Relaxed structures: Rb2NiF5

In Rb2NiF5, one Rb atom in 8 was replaced by Cs or Ba. All runs used one cell of 32 atoms, in which the atoms and the lattice relaxed.

Rb2NiF5 (P4/mmm), spin-polarized, relaxed in r2SCAN:
{"group": "P4/mmm", "cell": {"a": 5.977, "c": 4.033}, "sites": [["F", "1b", 0, 0, 0.5], ["F", "4j", 0.2147, 0.2147, 0], ["Ni", "1a", 0, 0, 0], ["Rb", "2e", 0, 0.5, 0.5]]}

Rb2NiF5 (P4/mmm), spin-polarized, relaxed in PBEsol (doubtful):
{"group": "P4/mmm", "cell": {"a": 5.989, "c": 3.968}, "sites": [["F", "1b", 0, 0, 0.5], ["F", "4j", 0.2141, 0.2141, 0], ["Ni", "1a", 0, 0, 0], ["Rb", "2e", 0, 0.5, 0.5]]}

Rb2NiF5 (P4/mmm), spin-polarized, relaxed in r2SCAN+rVV10:
{"group": "P4/mmm", "cell": {"a": 5.896, "c": 4.017}, "sites": [["F", "1b", 0, 0, 0.5], ["F", "4j", 0.2174, 0.2174, 0], ["Ni", "1a", 0, 0, 0], ["Rb", "2e", 0, 0.5, 0.5]]}

Cs substituting for Rb in Rb2NiF5 (P4/mmm), 1 in 8, spin-polarized, relaxed in r2SCAN:
{"group": "Fmmm", "cell": {"a": 11.933, "b": 12.183, "c": 16.188}, "sites": [["Cs", "4a", 0, 0, 0], ["F", "8c", 0, 0.25, 0.25], ["F", "8h", 0, 0.2441, 0.5], ["F", "32p", 0.1073, 0.1408, 0.3741], ["F", "32p", 0.108, 0.1488, 0.1262], ["Ni", "16m", 0, 0.2462, 0.3744], ["Rb", "4b", 0, 0, 0.5], ["Rb", "8e", 0.25, 0.25, 0], ["Rb", "8f", 0.25, 0.25, 0.25], ["Rb", "8i", 0, 0, 0.2491]]}

Cs substituting for Rb in Rb2NiF5 (P4/mmm), 1 in 8, spin-polarized, relaxed in PBEsol (doubtful):
{"group": "Fmmm", "cell": {"a": 11.964, "b": 12.183, "c": 15.924}, "sites": [["Cs", "4a", 0, 0, 0], ["F", "8c", 0, 0.25, 0.25], ["F", "8h", 0, 0.2453, 0.5], ["F", "32p", 0.107, 0.1414, 0.3742], ["F", "32p", 0.1076, 0.1484, 0.1263], ["Ni", "16m", 0, 0.2467, 0.3743], ["Rb", "4b", 0, 0, 0.5], ["Rb", "8e", 0.25, 0.25, 0], ["Rb", "8f", 0.25, 0.25, 0.25], ["Rb", "8i", 0, 0, 0.2495]]}

Cs substituting for Rb in Rb2NiF5 (P4/mmm), 1 in 8, spin-polarized, relaxed in r2SCAN+rVV10:
{"group": "Fmmm", "cell": {"a": 11.772, "b": 12.019, "c": 16.123}, "sites": [["Cs", "4a", 0, 0, 0], ["F", "8c", 0, 0.25, 0.25], ["F", "8h", 0, 0.2439, 0.5], ["F", "32p", 0.1087, 0.1394, 0.3741], ["F", "32p", 0.1093, 0.1476, 0.1263], ["Ni", "16m", 0, 0.2461, 0.3744], ["Rb", "4b", 0, 0, 0.5], ["Rb", "8e", 0.25, 0.25, 0], ["Rb", "8f", 0.25, 0.25, 0.25], ["Rb", "8i", 0, 0, 0.2488]]}

Ba substituting for Rb in Rb2NiF5 (P4/mmm), 1 in 8, spin-polarized, relaxed in r2SCAN:
{"group": "Fmmm", "cell": {"a": 11.763, "b": 12.055, "c": 16.013}, "sites": [["Ba", "4b", 0, 0, 0.5], ["F", "8d", 0.25, 0, 0.25], ["F", "8g", 0.2361, 0, 0.5], ["F", "32p", 0.1306, 0.1073, 0.3785], ["F", "32p", 0.1449, 0.1089, 0.1233], ["Ni", "16n", 0.2449, 0, 0.3752], ["Rb", "4a", 0, 0, 0], ["Rb", "8e", 0.25, 0.25, 0], ["Rb", "8f", 0.25, 0.25, 0.25], ["Rb", "8i", 0, 0, 0.2433]]}

Ba substituting for Rb in Rb2NiF5 (P4/mmm), 1 in 8, spin-polarized, relaxed in PBEsol (doubtful):
{"group": "Fmmm", "cell": {"a": 11.73, "b": 12.078, "c": 15.775}, "sites": [["Ba", "4b", 0, 0, 0.5], ["F", "8d", 0.25, 0, 0.25], ["F", "8g", 0.24, 0, 0.5], ["F", "32p", 0.13, 0.1068, 0.3795], ["F", "32p", 0.1455, 0.1086, 0.124], ["Ni", "16n", 0.2444, 0, 0.3754], ["Rb", "4a", 0, 0, 0], ["Rb", "8e", 0.25, 0.25, 0], ["Rb", "8f", 0.25, 0.25, 0.25], ["Rb", "8i", 0, 0, 0.2432]]}

Ba substituting for Rb in Rb2NiF5 (P4/mmm), 1 in 8, spin-polarized, relaxed in r2SCAN+rVV10:
{"group": "Fmmm", "cell": {"a": 11.629, "b": 11.872, "c": 15.956}, "sites": [["Ba", "4b", 0, 0, 0.5], ["F", "8d", 0.25, 0, 0.25], ["F", "8g", 0.2379, 0, 0.5], ["F", "32p", 0.1302, 0.1088, 0.3785], ["F", "32p", 0.143, 0.1105, 0.1236], ["Ni", "16n", 0.2458, 0, 0.3751], ["Rb", "4a", 0, 0, 0], ["Rb", "8e", 0.25, 0.25, 0], ["Rb", "8f", 0.25, 0.25, 0.25], ["Rb", "8i", 0, 0, 0.244]]}
